Relaxed structures: P3121 BeF2(10-10) on Pmc21 ScAlN2(110) [wurtzite (10-10)]

3 cells of BeF2(10-10) on 2 of ScAlN2(110), with [0001] along [001]; the film is strained by −1.9% and −3.1% in the plane and +1.8% along its normal. The learned potential PET-MAD placed the film on the substrate, for up to three pairs of terminations. DFT then relaxed up to 6 Å on each side of the interface, with the rest of the substrate held and the rest of the film rigid, and the same atoms of each slab alone.

The interface (28 Al, 45 Be, 90 F, 56 N and 28 Sc atoms), relaxed in r2SCAN+rVV10:
247
Lattice="4.9339 0 0 0 13.5687 0 0 0 53.76" pbc="T T F"
Sc 2.516 4.677 7.305
Sc 2.516 11.462 7.305
N 4.404 1.122 7.422
N 4.404 7.907 7.422
N 4.497 4.73 7.464
N 4.497 11.514 7.464
Al 2.668 1.223 7.786
Al 2.668 8.007 7.786
N 1.935 6.409 8.238
N 1.935 13.193 8.238
Sc 4.923 2.88 8.295
Al 0.035 6.357 8.271
Sc 4.923 9.665 8.295
Al 0.035 13.141 8.271
N 2.164 2.896 8.399
N 2.164 9.681 8.399
N 4.607 6.376 10.233
N 4.607 13.16 10.233
N 4.436 2.754 10.323
Al 2.566 2.873 10.317
Sc 2.455 6.293 10.265
N 4.436 9.538 10.323
Al 2.566 9.657 10.317
Sc 2.455 13.078 10.265
N 1.969 1.298 11.127
N 1.969 8.082 11.127
Al 0.078 1.21 11.197
Sc 4.924 4.517 11.24
Al 0.078 7.995 11.197
Sc 4.924 11.301 11.24
N 2.157 4.477 11.284
N 2.157 11.261 11.284
Sc 2.464 1.184 13.125
N 4.626 1.225 13.101
Sc 2.464 7.968 13.125
N 4.626 8.01 13.101
N 4.437 4.391 13.228
Al 2.559 4.495 13.17
N 4.437 11.176 13.228
Al 2.559 11.279 13.17
N 1.97 2.951 14.037
N 1.97 9.735 14.037
Al 0.092 2.847 14.095
Sc 4.931 6.158 14.141
Al 0.092 9.631 14.095
Sc 4.931 12.943 14.141
N 2.159 6.117 14.164
N 2.159 12.901 14.164
Sc 2.464 2.81 16.021
N 4.626 2.852 15.998
Sc 2.464 9.594 16.021
N 4.626 9.636 15.998
N 4.437 6.018 16.125
Al 2.559 6.121 16.067
N 4.437 12.802 16.125
Al 2.559 12.906 16.067
N 1.97 4.577 16.934
N 1.97 11.361 16.934
Sc 4.931 1 17.037
Al 0.092 4.473 16.992
Sc 4.931 7.785 17.037
Al 0.092 11.258 16.992
N 2.159 0.959 17.061
N 2.159 7.743 17.061
Sc 2.464 4.436 18.917
N 4.626 4.478 18.894
Sc 2.464 11.221 18.917
N 4.626 11.262 18.894
N 4.437 0.86 19.021
Al 2.559 0.963 18.963
N 4.437 7.644 19.021
Al 2.559 7.748 18.963
N 1.97 6.203 19.83
N 1.97 12.988 19.83
Sc 4.931 2.627 19.934
Al 0.092 6.1 19.888
Sc 4.931 9.411 19.934
Al 0.092 12.884 19.888
N 2.159 2.585 19.957
N 2.159 9.37 19.957
Al 2.562 2.573 21.845
Sc 2.449 6.074 21.816
N 4.61 6.108 21.765
Al 2.551 9.395 21.847
Sc 2.452 12.853 21.832
N 4.62 12.891 21.794
N 4.448 2.485 21.929
N 4.433 9.308 21.911
Al 0.085 7.724 22.73
N 1.958 7.858 22.682
Al 0.097 0.934 22.792
N 1.984 1.044 22.775
N 2.136 4.181 22.768
Sc 4.923 4.29 22.806
Sc 4.913 11.062 22.831
N 2.135 10.994 22.88
Al 2.508 4.304 24.646
N 4.601 7.716 24.587
N 4.643 0.934 24.714
Sc 2.423 7.734 24.671
Sc 2.458 0.985 24.774
N 4.396 4.216 24.805
N 4.409 10.938 24.835
Al 2.508 11.01 24.796
N 1.967 5.913 25.36
Al 0.12 2.631 25.496
Al 0.057 9.308 25.509
N 2.1 12.681 25.65
N 1.942 2.826 25.695
Sc 0.029 5.964 25.779
N 1.865 9.517 25.798
Sc 0.004 12.645 25.838
F 4.079 8.735 26.974
F 4.197 2.535 27.064
Be 2.697 3.173 27.11
Be 2.46 9.073 27.251
Be 2.528 12.595 27.257
F 3.822 11.775 27.387
F 3.164 4.705 27.708
F 1.621 7.789 27.904
F 3.041 0.307 28.113
F 1.25 12.185 28.069
F 1.911 2.784 28.372
F 0.226 5.836 28.481
F 2.712 9.801 28.615
Be 3.969 4.895 29.024
F 0.3 1.091 29.086
Be 0.756 7.228 29.062
F 0.225 10.189 29.167
Be 3.941 0.305 29.388
Be 0.785 2.531 29.357
F 4.566 3.545 29.415
F 4.345 7.923 29.416
Be 0.678 11.625 29.402
Be 3.9 9.399 29.517
F 4.409 12.474 29.86
F 3.317 5.455 30.342
F 1.529 7.104 30.402
F 1.781 11.621 30.471
F 3.26 0.972 30.578
F 1.424 2.665 30.739
F 3.461 9.699 30.953
Be 2.305 6.147 31.358
Be 2.227 1.628 31.491
Be 2.33 10.601 31.486
F 1.263 0.539 31.988
F 1.314 5.12 31.979
F 1.219 9.654 31.984
F 2.927 2.353 32.636
F 2.927 6.876 32.636
F 2.927 11.399 32.636
F 0.309 3.1 33.145
F 0.309 7.623 33.145
F 0.309 12.146 33.145
Be 0.786 0.021 33.333
Be 0.786 4.544 33.333
Be 0.786 9.067 33.333
Be 4.054 2.283 33.688
Be 4.054 6.806 33.688
Be 4.054 11.329 33.688
F 4.526 0.836 33.871
F 4.526 5.359 33.871
F 4.526 9.882 33.871
F 1.913 0.093 34.387
F 1.913 4.616 34.387
F 1.913 9.139 34.387
F 3.571 2.833 35.039
F 3.571 7.356 35.039
F 3.571 11.879 35.039
Be 2.424 3.735 35.544
Be 2.424 8.258 35.544
Be 2.424 12.781 35.544
F 1.285 2.821 36.05
F 1.285 7.344 36.05
F 1.285 11.867 36.05
F 2.927 0.092 36.704
F 2.927 4.614 36.704
F 2.927 9.137 36.704
F 0.309 0.838 37.213
F 0.309 5.361 37.213
F 0.309 9.884 37.213
Be 0.786 2.283 37.401
Be 0.786 6.806 37.401
Be 0.786 11.329 37.401
Be 4.054 0.022 37.756
Be 4.054 4.545 37.756
Be 4.054 9.068 37.756
F 4.526 3.097 37.939
F 4.526 7.62 37.939
F 4.526 12.143 37.939
F 1.913 2.354 38.455
F 1.913 6.877 38.455
F 1.913 11.4 38.455
F 3.571 0.572 39.107
F 3.571 5.095 39.107
F 3.571 9.618 39.107
Be 2.424 1.474 39.612
Be 2.424 5.997 39.612
Be 2.424 10.52 39.612
F 1.285 0.56 40.118
F 1.285 5.082 40.118
F 1.285 9.605 40.118
F 2.927 2.353 40.772
F 2.927 6.876 40.772
F 2.927 11.399 40.772
F 0.309 3.1 41.281
F 0.309 7.623 41.281
F 0.309 12.146 41.281
Be 0.808 0.021 41.472
Be 0.808 4.543 41.472
Be 0.808 9.066 41.472
Be 4.049 2.274 41.825
Be 4.049 6.797 41.825
Be 4.049 11.32 41.825
F 4.551 0.835 42.024
F 4.551 5.357 42.024
F 4.551 9.88 42.024
F 1.966 0.133 42.496
F 1.966 4.656 42.496
F 1.966 9.179 42.496
F 3.488 2.77 43.171
F 3.488 7.293 43.171
F 3.488 11.816 43.171
Be 2.456 3.796 43.682
Be 2.456 8.319 43.682
Be 2.456 12.842 43.682
F 1.211 3.187 44.324
F 1.211 7.71 44.324
F 1.211 12.233 44.324
F 3.182 0.135 44.757
F 3.182 4.658 44.757
F 3.182 9.181 44.757
F 0.302 1.288 45.568
F 0.302 5.811 45.568
F 0.302 10.333 45.568
Be 4.332 0.143 45.692
Be 4.332 4.666 45.692
Be 4.332 9.189 45.692
Be 1.101 2.606 45.809
Be 1.101 7.129 45.809
Be 1.101 11.651 45.809
F 2.388 2.461 46.446
F 2.388 6.984 46.446
F 2.388 11.507 46.446
F 4.922 3.554 46.467
F 4.922 8.077 46.467
F 4.922 12.6 46.467

The strained slab of P3121 BeF2(10-10) alone (45 Be and 90 F atoms), relaxed in r2SCAN+rVV10:
135
Lattice="4.9339 0 0 0 13.5687 0 0 0 33.6" pbc="T T F"
F 3.26 7.945 6.813
F 3.671 2.903 7.288
F 3.657 12.007 7.272
Be 2.488 8.238 7.933
Be 2.684 3.495 8.08
Be 2.661 12.562 8.078
F 1.372 2.867 8.469
F 1.327 7.412 8.454
F 1.364 11.895 8.461
F 2.922 0.192 8.995
F 2.964 4.718 8.96
F 2.896 9.26 8.998
F 0.334 0.873 9.629
F 0.362 5.401 9.638
F 0.318 9.913 9.62
Be 0.758 2.337 9.773
Be 0.761 6.876 9.779
Be 0.746 11.378 9.769
Be 4.027 0.098 10.08
Be 4.045 4.627 10.073
Be 4.005 9.137 10.071
F 4.443 3.142 10.215
F 4.418 7.654 10.185
F 4.431 12.181 10.207
F 1.817 2.447 10.906
F 1.807 6.995 10.914
F 1.803 11.488 10.905
F 3.503 0.626 11.426
F 3.493 5.161 11.405
F 3.494 9.667 11.422
Be 2.369 1.509 11.999
Be 2.365 6.042 11.995
Be 2.365 10.556 11.999
F 1.252 0.575 12.518
F 1.252 5.102 12.517
F 1.249 9.621 12.519
F 2.915 2.347 13.172
F 2.915 6.87 13.172
F 2.915 11.393 13.172
F 0.297 3.094 13.681
F 0.297 7.616 13.681
F 0.297 12.139 13.681
Be 0.774 0.015 13.868
Be 0.774 4.538 13.868
Be 0.774 9.061 13.868
Be 4.043 2.277 14.224
Be 4.043 6.8 14.224
Be 4.043 11.323 14.224
F 4.515 0.83 14.407
F 4.515 5.352 14.407
F 4.515 9.875 14.407
F 1.902 0.087 14.923
F 1.902 4.61 14.923
F 1.902 9.133 14.923
F 3.559 2.827 15.575
F 3.559 7.35 15.575
F 3.559 11.873 15.575
Be 2.412 3.729 16.08
Be 2.412 8.252 16.08
Be 2.412 12.775 16.08
F 1.274 2.815 16.586
F 1.274 7.338 16.586
F 1.274 11.861 16.586
F 2.915 0.085 17.24
F 2.915 4.608 17.24
F 2.915 9.131 17.24
F 0.297 0.832 17.749
F 0.297 5.355 17.749
F 0.297 9.878 17.749
Be 0.774 2.276 17.937
Be 0.774 6.799 17.937
Be 0.774 11.322 17.937
Be 4.043 0.016 18.292
Be 4.043 4.539 18.292
Be 4.043 9.062 18.292
F 4.515 3.091 18.475
F 4.515 7.614 18.475
F 4.515 12.137 18.475
F 1.902 2.348 18.991
F 1.902 6.871 18.991
F 1.902 11.394 18.991
F 3.559 0.566 19.643
F 3.559 5.089 19.643
F 3.559 9.612 19.643
Be 2.412 1.467 20.148
Be 2.412 5.99 20.148
Be 2.412 10.513 20.148
F 1.274 0.553 20.654
F 1.274 5.076 20.654
F 1.274 9.599 20.654
F 2.915 2.347 21.308
F 2.915 6.87 21.308
F 2.915 11.393 21.308
F 0.297 3.094 21.817
F 0.297 7.616 21.817
F 0.297 12.139 21.817
Be 0.796 0.014 22.008
Be 0.796 4.537 22.008
Be 0.796 9.06 22.008
Be 4.037 2.268 22.361
Be 4.037 6.79 22.361
Be 4.037 11.313 22.361
F 4.54 0.828 22.56
F 4.54 5.351 22.56
F 4.54 9.874 22.56
F 1.954 0.127 23.032
F 1.954 4.649 23.032
F 1.954 9.172 23.032
F 3.476 2.764 23.707
F 3.476 7.287 23.707
F 3.476 11.81 23.707
Be 2.445 3.79 24.218
Be 2.445 8.313 24.218
Be 2.445 12.835 24.218
F 1.199 3.181 24.86
F 1.199 7.704 24.86
F 1.199 12.227 24.86
F 3.17 0.129 25.293
F 3.17 4.652 25.293
F 3.17 9.175 25.293
F 0.29 1.281 26.104
F 0.29 5.804 26.104
F 0.29 10.327 26.104
Be 4.32 0.137 26.228
Be 4.32 4.66 26.228
Be 4.32 9.183 26.228
Be 1.089 2.599 26.345
Be 1.089 7.122 26.345
Be 1.089 11.645 26.345
F 2.377 2.455 26.982
F 4.911 3.548 27.003
F 2.377 6.978 26.982
F 4.911 8.071 27.003
F 2.377 11.501 26.982
F 4.911 12.594 27.003

The interface (28 Al, 45 Be, 90 F, 56 N and 28 Sc atoms), relaxed in r2SCAN+rVV10:
247
Lattice="4.9339 0 0 0 13.5687 0 0 0 53.76" pbc="T T F"
Sc 2.516 4.677 7.118
Sc 2.516 11.462 7.118
N 4.404 1.122 7.235
N 4.404 7.907 7.235
N 4.497 4.73 7.277
N 4.497 11.514 7.277
Al 2.668 1.223 7.599
Al 2.668 8.007 7.599
Sc 4.923 2.88 8.108
Al 0.035 6.357 8.083
N 1.935 6.409 8.05
Sc 4.923 9.665 8.108
Al 0.035 13.141 8.083
N 1.935 13.193 8.05
N 2.164 2.896 8.212
N 2.164 9.681 8.212
N 4.607 6.376 10.046
N 4.607 13.16 10.046
N 4.436 2.754 10.136
Al 2.566 2.873 10.13
Sc 2.455 6.293 10.078
N 4.436 9.538 10.136
Al 2.566 9.657 10.13
Sc 2.455 13.078 10.078
N 1.969 1.298 10.94
N 1.969 8.082 10.94
Al 0.078 1.21 11.01
Al 0.078 7.995 11.01
N 2.157 4.477 11.097
Sc 4.924 4.517 11.052
N 2.157 11.261 11.097
Sc 4.924 11.301 11.052
Sc 2.464 1.184 12.938
N 4.626 1.225 12.914
Sc 2.464 7.968 12.938
N 4.626 8.01 12.914
N 4.437 4.391 13.041
Al 2.559 4.495 12.983
N 4.437 11.176 13.041
Al 2.559 11.279 12.983
Al 0.092 2.847 13.908
N 1.97 2.951 13.85
Al 0.092 9.631 13.908
N 1.97 9.735 13.85
N 2.159 6.117 13.977
Sc 4.931 6.158 13.954
N 2.159 12.901 13.977
Sc 4.931 12.943 13.954
Sc 2.464 2.81 15.834
N 4.626 2.852 15.81
Sc 2.464 9.594 15.834
N 4.626 9.636 15.81
N 4.437 6.018 15.937
Al 2.559 6.121 15.879
N 4.437 12.802 15.937
Al 2.559 12.906 15.879
N 1.97 4.577 16.746
N 1.97 11.361 16.746
Al 0.092 4.473 16.805
Al 0.092 11.258 16.805
N 2.159 0.959 16.873
Sc 4.931 1 16.85
N 2.159 7.743 16.873
Sc 4.931 7.785 16.85
Sc 2.464 4.436 18.73
N 4.626 4.478 18.707
Sc 2.464 11.221 18.73
N 4.626 11.262 18.707
N 4.437 0.86 18.834
Al 2.559 0.963 18.776
N 4.437 7.644 18.834
Al 2.559 7.748 18.776
N 1.97 6.203 19.643
N 1.97 12.988 19.643
Sc 4.931 2.627 19.746
Al 0.092 6.1 19.701
Sc 4.931 9.411 19.746
Al 0.092 12.884 19.701
N 2.159 2.585 19.77
N 2.159 9.37 19.77
Al 2.548 2.66 21.64
N 4.62 6.122 21.604
Al 2.566 9.315 21.648
N 4.612 12.909 21.611
N 4.422 2.584 21.709
Sc 2.45 6.087 21.658
N 4.447 9.223 21.72
Sc 2.426 12.862 21.677
N 1.946 1.135 22.434
Al 0.087 1.006 22.512
N 2.136 10.897 22.533
Sc 4.906 4.322 22.639
Al 0.099 7.713 22.618
Sc 0.006 11.022 22.569
N 2.124 4.245 22.725
N 1.992 7.82 22.669
Sc 2.454 1.036 24.411
N 4.589 1.101 24.379
Al 2.541 11.027 24.408
N 4.631 7.73 24.528
N 4.387 4.284 24.642
N 4.406 10.894 24.555
Al 2.485 4.234 24.656
Sc 2.443 7.82 24.693
N 2.007 12.724 24.788
Sc 0.074 12.777 25.243
Al 0.098 2.659 25.273
Al 0.159 9.411 25.343
N 1.901 2.682 25.616
N 2.025 5.856 25.584
Sc 4.876 5.957 25.64
N 1.969 9.706 25.654
F 4.489 2.985 26.945
F 4.804 8.815 27.012
Be 2.053 2.162 27.236
Be 2.363 6.063 27.173
Be 2.137 10.498 27.218
F 2.957 11.88 27.245
F 0.135 13.211 27.164
F 2.811 7.542 27.334
F 3.032 0.891 27.58
F 3.852 5.376 27.562
Be 3.72 13.08 27.901
F 2.421 3.511 28.014
Be 3.878 3.848 28.049
Be 3.759 8.507 28.091
F 0.837 10.884 28.143
F 1.294 5.964 28.35
F 0.973 1.686 28.37
F 2.949 9.728 28.385
F 4.495 7.736 29.195
F 4.204 12.585 29.307
F 4.591 3.596 29.358
Be 0.467 11.576 29.493
Be 0.744 6.804 29.587
Be 0.663 2.407 29.667
F 1.879 7.693 30.113
F 1.684 12.353 30.069
F 1.91 3.041 30.291
F 0.068 10.538 30.617
F 0.031 1.466 30.709
F 0.208 5.926 30.738
F 2.695 0.732 31.335
F 2.801 5.195 31.255
F 2.742 9.736 31.306
Be 2.256 12.83 31.42
Be 2.315 8.284 31.478
Be 2.355 3.747 31.55
Be 3.92 1.52 31.837
Be 3.996 6.019 31.791
Be 3.959 10.568 31.775
F 3.522 7.467 31.99
F 3.461 12.01 31.951
F 3.535 2.98 32.152
F 1.165 3.687 32.506
F 1.165 8.21 32.506
F 1.165 12.733 32.506
F 4.441 0.946 33.158
F 4.441 5.469 33.158
F 4.441 9.992 33.158
Be 0.655 0.045 33.663
Be 0.655 4.568 33.663
Be 0.655 9.09 33.663
F 1.793 0.959 34.169
F 1.793 5.482 34.169
F 1.793 10.005 34.169
F 0.151 3.688 34.823
F 0.151 8.211 34.823
F 0.151 12.734 34.823
F 2.769 2.941 35.331
F 2.769 7.464 35.331
F 2.769 11.987 35.331
Be 2.292 1.497 35.52
Be 2.292 6.02 35.52
Be 2.292 10.543 35.52
Be 3.958 3.758 35.875
Be 3.958 8.281 35.875
Be 3.958 12.804 35.875
F 3.486 0.682 36.058
F 3.486 5.205 36.058
F 3.486 9.728 36.058
F 1.165 1.425 36.574
F 1.165 5.948 36.574
F 1.165 10.471 36.574
F 4.441 3.208 37.226
F 4.441 7.731 37.226
F 4.441 12.254 37.226
Be 0.655 2.306 37.731
Be 0.655 6.829 37.731
Be 0.655 11.352 37.731
F 1.793 3.22 38.237
F 1.793 7.743 38.237
F 1.793 12.266 38.237
F 0.151 1.427 38.891
F 0.151 5.95 38.891
F 0.151 10.473 38.891
F 2.769 0.68 39.4
F 2.769 5.203 39.4
F 2.769 9.726 39.4
Be 2.292 3.759 39.588
Be 2.292 8.281 39.588
Be 2.292 12.804 39.588
Be 3.958 1.496 39.943
Be 3.958 6.019 39.943
Be 3.958 10.542 39.943
F 3.486 2.944 40.126
F 3.486 7.467 40.126
F 3.486 11.99 40.126
F 1.165 3.687 40.642
F 1.165 8.21 40.642
F 1.165 12.733 40.642
F 4.442 0.948 41.298
F 4.442 5.471 41.298
F 4.442 9.994 41.298
Be 0.623 0.009 41.809
Be 0.623 4.532 41.809
Be 0.623 9.055 41.809
F 1.756 0.891 42.393
F 1.756 5.414 42.393
F 1.756 9.937 42.393
F 0.064 3.596 42.905
F 0.064 8.118 42.905
F 0.064 12.641 42.905
F 2.696 2.903 43.609
F 2.696 7.426 43.609
F 2.696 11.949 43.609
Be 2.287 1.421 43.732
Be 2.287 5.944 43.732
Be 2.287 10.467 43.732
Be 3.945 3.706 44.036
Be 3.945 8.229 44.036
Be 3.945 12.752 44.036
F 3.52 0.643 44.201
F 3.52 5.166 44.201
F 3.52 9.689 44.201
F 1.177 1.331 44.814
F 1.177 5.854 44.814
F 1.177 10.377 44.814
F 4.56 3.201 45.356
F 4.56 7.724 45.356
F 4.56 12.247 45.356
Be 0.899 2.503 45.755
Be 0.899 7.026 45.755
Be 0.899 11.549 45.755
F 1.858 2.986 46.654
F 1.858 7.509 46.654
F 1.858 12.032 46.654

The strained slab of P3121 BeF2(10-10) alone (45 Be and 90 F atoms), relaxed in r2SCAN+rVV10:
135
Lattice="4.9339 0 0 0 13.5687 0 0 0 33.6" pbc="T T F"
F 4.748 12.346 6.632
F 3.746 6.852 6.889
F 2.664 10.847 7.038
F 0.628 2.021 7.061
F 3.051 2.243 7.219
F 0.889 8.637 7.294
Be 3.565 12.152 7.421
F 2.501 13.358 7.367
Be 1.939 1.202 7.595
F 4.225 4.437 7.609
Be 4.376 2.79 7.71
Be 4.486 8.005 7.682
Be 2.053 9.72 7.838
Be 3.622 5.769 8.001
F 3.351 8.846 8.257
F 2.316 5.797 8.882
F 4.851 6.749 8.862
F 1.314 10.289 9.029
F 4.147 11.844 9.018
F 1.669 1.219 9.124
F 4.526 2.655 9.248
Be 1.155 6.421 9.846
Be 0.443 11.318 9.796
Be 0.813 2.093 10.011
F 1.739 7.71 10.406
F 1.453 12.368 10.387
F 1.706 3.283 10.455
F 0.346 5.757 11.032
F 0.035 10.441 11.041
F 0.241 1.324 11.201
F 2.764 0.661 11.559
F 2.864 5.164 11.554
F 2.698 9.699 11.634
Be 2.177 12.8 11.674
Be 2.299 3.736 11.787
Be 2.282 8.253 11.765
Be 3.958 1.438 12.131
Be 4.082 5.968 12.068
F 3.559 7.421 12.133
Be 3.906 10.532 12.125
F 3.399 11.974 12.182
F 3.495 2.905 12.27
F 1.168 3.677 12.839
F 1.168 8.2 12.839
F 1.168 12.723 12.839
F 4.445 0.937 13.491
F 4.445 5.46 13.491
F 4.445 9.983 13.491
Be 0.658 0.035 13.996
Be 0.658 4.558 13.996
Be 0.658 9.081 13.996
F 1.796 0.949 14.502
F 1.796 5.472 14.502
F 1.796 9.995 14.502
F 0.155 3.679 15.156
F 0.155 8.202 15.156
F 0.155 12.725 15.156
F 2.772 2.932 15.665
F 2.772 7.455 15.665
F 2.772 11.978 15.665
Be 2.296 1.488 15.853
Be 2.296 6.011 15.853
Be 2.296 10.534 15.853
Be 3.961 3.748 16.208
Be 3.961 8.271 16.208
Be 3.961 12.794 16.208
F 3.489 0.673 16.391
F 3.489 5.196 16.391
F 3.489 9.719 16.391
F 1.168 1.416 16.907
F 1.168 5.939 16.907
F 1.168 10.462 16.907
F 4.445 3.198 17.559
F 4.445 7.721 17.559
F 4.445 12.244 17.559
Be 0.658 2.297 18.064
Be 0.658 6.82 18.064
Be 0.658 11.342 18.064
F 1.796 3.211 18.57
F 1.796 7.734 18.57
F 1.796 12.257 18.57
F 0.155 1.417 19.224
F 0.155 5.94 19.224
F 0.155 10.463 19.224
F 2.772 0.671 19.733
F 2.772 5.194 19.733
F 2.772 9.716 19.733
Be 2.296 3.749 19.921
Be 2.296 8.272 19.921
Be 2.296 12.795 19.921
Be 3.961 1.487 20.276
Be 3.961 6.01 20.276
Be 3.961 10.533 20.276
F 3.489 2.935 20.459
F 3.489 7.458 20.459
F 3.489 11.98 20.459
F 1.168 3.677 20.975
F 1.168 8.2 20.975
F 1.168 12.723 20.975
F 4.445 0.939 21.631
F 4.445 5.462 21.631
F 4.445 9.985 21.631
Be 0.626 0 22.142
Be 0.626 4.522 22.142
Be 0.626 9.045 22.142
F 1.76 0.881 22.726
F 1.76 5.404 22.726
F 1.76 9.927 22.726
F 0.067 3.586 23.238
F 0.067 8.109 23.238
F 0.067 12.632 23.238
F 2.699 2.893 23.942
F 2.699 7.416 23.942
F 2.699 11.939 23.942
Be 2.29 1.412 24.065
Be 2.29 5.935 24.065
Be 2.29 10.457 24.065
Be 3.948 3.697 24.369
Be 3.948 8.22 24.369
Be 3.948 12.743 24.369
F 3.523 0.634 24.535
F 3.523 5.157 24.535
F 3.523 9.68 24.535
F 1.181 1.322 25.148
F 1.181 5.845 25.148
F 1.181 10.368 25.148
F 4.563 3.192 25.69
F 4.563 7.714 25.69
F 4.563 12.237 25.69
Be 0.902 2.493 26.088
Be 0.902 7.016 26.088
Be 0.902 11.539 26.088
F 1.861 2.977 26.987
F 1.861 7.5 26.987
F 1.861 12.023 26.987
